Relaxed crystal structures

SnGe4Si3 (P-43m), relaxed in r2SCAN:
{"group": "P-43m", "cell": {"a": 5.687}, "sites": [["Sn", "1a", 0, 0, 0], ["Si", "3c", 0, 0.5, 0.5], ["Ge", "4e", 0.2614, 0.2614, 0.2614]]}

Ge5Si3 (P-43m), relaxed in r2SCAN:
{"group": "P-43m", "cell": {"a": 5.576}, "sites": [["Ge", "1a", 0, 0, 0], ["Si", "3c", 0, 0.5, 0.5], ["Ge", "4e", 0.2529, 0.2529, 0.2529]]}

SnGe9Si6 (F-43m), relaxed in r2SCAN:
{"group": "F-43m", "cell": {"a": 11.264}, "sites": [["Sn", "4a", 0, 0, 0], ["Ge", "4b", 0.5, 0.5, 0.5], ["Si", "24g", 1.0005, 0.25, 0.25], ["Ge", "16e", 0.1309, 0.1309, 0.1309], ["Ge", "16e", 0.6263, 0.6263, 0.6263]]}

SnGe19Si12 (I-43m), relaxed in r2SCAN:
{"group": "I-43m", "cell": {"a": 11.206}, "sites": [["Sn", "2a", 0, 0, 0], ["Ge", "6b", 0, 0.5, 0.5], ["Si", "24g", 0.2518, 0.2518, 0.0005], ["Ge", "8c", 0.133, 0.133, 0.133], ["Ge", "24g", 0.1253, 0.1253, 0.6265]]}

Ge2Si (P-42m), relaxed in r2SCAN:
{"group": "P-42m", "cell": {"a": 5.586, "c": 16.759}, "sites": [["Ge", "1a", 0, 0, 0], ["Ge", "1d", 0.5, 0.5, 0], ["Ge", "2g", 0, 0, 0.3335], ["Si", "2h", 0.5, 0.5, 0.3342], ["Si", "4m", 0, 0.5, 0.1677], ["Si", "2f", 0.5, 0, 0.5], ["Ge", "4n", 0.2494, 0.2494, 0.0858], ["Ge", "4n", 0.2526, 0.2526, 0.4179], ["Ge", "4n", 0.2537, 0.2537, 0.7502]]}

SnGe15Si8 (P-42m), relaxed in r2SCAN:
{"group": "P-42m", "cell": {"a": 5.624, "c": 16.865}, "sites": [["Ge", "1a", 0, 0, 0], ["Sn", "1d", 0.5, 0.5, 0], ["Ge", "2g", 0, 0, 0.3343], ["Si", "2h", 0.5, 0.5, 0.337], ["Si", "4m", 0, 0.5, 0.1713], ["Si", "2f", 0.5, 0, 0.5], ["Ge", "4n", 0.2387, 0.2387, 0.0908], ["Ge", "4n", 0.2519, 0.2519, 0.4188], ["Ge", "4n", 0.2567, 0.2567, 0.7474]]}

SnGe25Si14 (P-4), relaxed in r2SCAN:
{"group": "P-4", "cell": {"a": 12.528, "c": 5.605}, "sites": [["Sn", "1a", 0, 0, 0], ["Ge", "1c", 0.5, 0.5, 0], ["Ge", "4h", 0.3035, 0.1006, 0.0017], ["Si", "4h", 0.401, 0.7983, 0.0003], ["Si", "4h", 0.2044, 0.8976, 0.5], ["Si", "2g", 0, 0.5, 0.4982], ["Si", "4h", 0.3996, 0.3004, 0.5009], ["Ge", "4h", 0.1587, 0.0528, 0.2712], ["Ge", "4h", 0.5467, 0.8485, 0.2555], ["Ge", "4h", 0.9469, 0.6478, 0.2481], ["Ge", "4h", 0.3488, 0.45, 0.2537], ["Ge", "4h", 0.7473, 0.2504, 0.2481]]}

Ge5Si3 (P-43m), relaxed in r2SCANh:
{"group": "P-43m", "cell": {"a": 5.566}, "sites": [["Ge", "1a", 0, 0, 0], ["Si", "3c", 0, 0.5, 0.5], ["Ge", "4e", 0.2528, 0.2528, 0.2528]]}

SnGe20Si11 (I-42m), relaxed in r2SCAN:
{"group": "I-42m", "cell": {"a": 11.221, "c": 11.226}, "sites": [["Sn", "2a", 0, 0, 0], ["Si", "2b", 0, 0, 0.5], ["Si", "4c", 0, 0.5, 0], ["Si", "16j", 0.2524, 0.0006, 0.2525], ["Ge", "8i", 0.2523, 0.2523, 0.0003], ["Ge", "8i", 0.1321, 0.1321, 0.1352], ["Ge", "8i", 0.1222, 0.1222, 0.6264], ["Ge", "16j", 0.6237, 0.122, 0.1251]]}
